Relaxed surfaces of Pd3Ge (I4/mcm)

Miller indices refer to the conventional cell with roughly a = 5.5 Å, c = 8.1 Å. A slab's termination, or an adsorbate's site, needn't be the most stable one. Unless it was free, the lattice is the bulk crystal's, which may come from another functional.

A (211) slab (8 Ge and 24 Pd atoms), relaxed in r2SCAN:
32
Lattice="5.5646 0 0 -2.424 9.1848 0 0 0 22.435" pbc="T T F"
Pd 2.903 8.738 7.343
Pd 4.266 3.785 7.418
Ge 0.431 8.231 7.358
Pd 1.5 3.672 7.57
Pd -1.102 6.479 7.901
Pd 3.08 1.362 8.034
Ge 0.004 1.825 8.234
Pd 1.7 6.343 8.335
Ge 2.99 4.245 9.469
Pd -0.961 8.801 9.512
Pd -0.01 4.633 9.721
Pd 1.834 8.72 9.881
Pd 1.505 2.328 10.146
Pd 4.264 2.272 10.524
Pd 3.427 6.442 10.502
Ge 0.35 6.854 10.606
Ge 0.127 0.014 11.829
Pd 2.615 0.427 11.933
Pd 1.779 4.597 11.911
Pd -1.027 4.54 12.289
Pd 1.784 7.334 12.554
Pd 0.488 2.235 12.714
Pd -0.985 7.252 12.923
Ge 3.052 2.623 12.966
Pd 4.342 0.526 14.1
Ge 0.473 5.044 14.201
Pd 2.963 5.507 14.401
Pd 1.58 0.39 14.534
Pd 4.543 3.196 14.865
Pd 1.777 3.084 15.017
Pd 0.715 7.315 15.092
Ge 3.187 7.822 15.077

A (211) slab with S added as an adsorbate (8 Ge, 24 Pd and 1 S atoms), relaxed in r2SCAN with the first 18 atoms held:
33
Lattice="5.5646 0 0 -2.424 9.1848 0 0 0 22.435" pbc="T T F"
Ge 0.431 8.231 6.108
Pd 2.903 8.738 6.093
Pd 4.266 3.785 6.168
Pd 1.5 3.672 6.32
Pd -1.102 6.479 6.651
Pd 3.08 1.362 6.784
Ge 0.004 1.825 6.984
Pd 1.7 6.343 7.085
Ge 2.99 4.245 8.219
Pd -0.961 8.801 8.262
Pd -0.01 4.633 8.471
Pd 1.834 8.72 8.631
Pd 1.505 2.328 8.896
Pd 4.264 2.272 9.274
Pd 3.427 6.442 9.252
Ge 0.35 6.854 9.356
Ge 0.127 0.014 10.579
Pd 1.779 4.597 10.661
Pd 2.637 0.437 10.714
Pd -1.053 4.506 11.016
Pd 1.8 7.392 11.323
Pd 0.487 2.22 11.438
Pd -0.959 7.234 11.674
Ge 3.026 2.611 11.772
Ge 0.441 5.085 12.893
Pd 4.306 0.559 13
Pd 2.909 5.44 13.058
Pd 1.526 0.338 13.353
Pd 4.509 3.287 13.667
Ge 3.183 7.683 13.816
Pd 1.711 3.12 13.857
Pd 0.714 7.291 13.863
S 0.118 1.612 14.775

A (211) slab with S added as an adsorbate (8 Ge, 24 Pd and 1 S atoms), relaxed in r2SCAN with the first 18 atoms held:
33
Lattice="5.5646 0 0 -2.424 9.1848 0 0 0 22.435" pbc="T T F"
Ge 0.431 8.231 6.108
Pd 2.903 8.738 6.093
Pd 4.266 3.785 6.168
Pd 1.5 3.672 6.32
Pd -1.102 6.479 6.651
Pd 3.08 1.362 6.784
Ge 0.004 1.825 6.984
Pd 1.7 6.343 7.085
Ge 2.99 4.245 8.219
Pd -0.961 8.801 8.262
Pd -0.01 4.633 8.471
Pd 1.834 8.72 8.631
Pd 1.505 2.328 8.896
Pd 4.264 2.272 9.274
Pd 3.427 6.442 9.252
Ge 0.35 6.854 9.356
Ge 0.127 0.014 10.579
Pd 1.779 4.597 10.661
Pd 2.6 0.4 10.654
Pd -1.059 4.535 11.038
Pd 1.796 7.297 11.334
Pd 0.499 2.279 11.468
Ge 3.059 2.591 11.714
Pd -0.992 7.236 11.689
Pd 4.343 0.554 12.793
Ge 0.521 5.103 12.856
Pd 1.59 0.419 13.255
Pd 2.986 5.584 13.388
Pd 4.616 3.206 13.632
Pd 1.774 3.082 13.802
Pd 0.705 7.361 13.846
Ge 3.189 7.913 13.841
S 3.256 4.093 15.245

A (211) slab (8 Ge and 24 Pd atoms), relaxed in HSE06+D4 with the first 18 atoms held:
32
Lattice="5.5646 0 0 -2.424 9.1848 0 0 0 22.435" pbc="T T F"
Ge 0.431 8.231 6.108
Pd 2.903 8.738 6.093
Pd 4.266 3.785 6.168
Pd 1.5 3.672 6.32
Pd -1.102 6.479 6.651
Pd 3.08 1.362 6.784
Ge 0.004 1.825 6.984
Pd 1.7 6.343 7.085
Ge 2.99 4.245 8.219
Pd -0.961 8.801 8.262
Pd -0.01 4.633 8.471
Pd 1.834 8.72 8.631
Pd 1.505 2.328 8.896
Pd 4.264 2.272 9.274
Pd 3.427 6.442 9.252
Ge 0.35 6.854 9.356
Ge 0.127 0.014 10.579
Pd 1.779 4.597 10.661
Pd 2.612 0.413 10.646
Pd -1.038 4.531 10.988
Pd 1.798 7.337 11.285
Pd 0.483 2.232 11.418
Ge 3.054 2.613 11.649
Pd -0.961 7.238 11.608
Pd 4.305 0.55 12.799
Ge 0.481 5.042 12.847
Pd 2.979 5.509 13.102
Pd 1.545 0.383 13.211
Pd 4.551 3.22 13.549
Pd 1.779 3.096 13.688
Ge 3.142 7.83 13.67
Pd 0.686 7.29 13.801

A (211) slab with S added as an adsorbate (8 Ge, 24 Pd and 1 S atoms), relaxed in HSE06+D4 with the first 18 atoms held:
33
Lattice="5.5646 0 0 -2.424 9.1848 0 0 0 22.435" pbc="T T F"
Ge 0.431 8.231 6.108
Pd 2.903 8.738 6.093
Pd 4.266 3.785 6.168
Pd 1.5 3.672 6.32
Pd -1.102 6.479 6.651
Pd 3.08 1.362 6.784
Ge 0.004 1.825 6.984
Pd 1.7 6.343 7.085
Ge 2.99 4.245 8.219
Pd -0.961 8.801 8.262
Pd -0.01 4.633 8.471
Pd 1.834 8.72 8.631
Pd 1.505 2.328 8.896
Pd 4.264 2.272 9.274
Pd 3.427 6.442 9.252
Ge 0.35 6.854 9.356
Ge 0.127 0.014 10.579
Pd 1.779 4.597 10.661
Pd 2.631 0.424 10.671
Pd -1.058 4.511 10.976
Pd 1.801 7.401 11.298
Pd 0.482 2.215 11.397
Pd -0.946 7.229 11.618
Ge 3.034 2.608 11.684
Ge 0.461 5.095 12.812
Pd 4.272 0.592 12.939
Pd 2.931 5.458 13.027
Pd 1.499 0.34 13.269
Pd 4.532 3.305 13.582
Ge 3.125 7.724 13.674
Pd 1.725 3.125 13.766
Pd 0.682 7.279 13.829
S 0.121 1.62 14.65
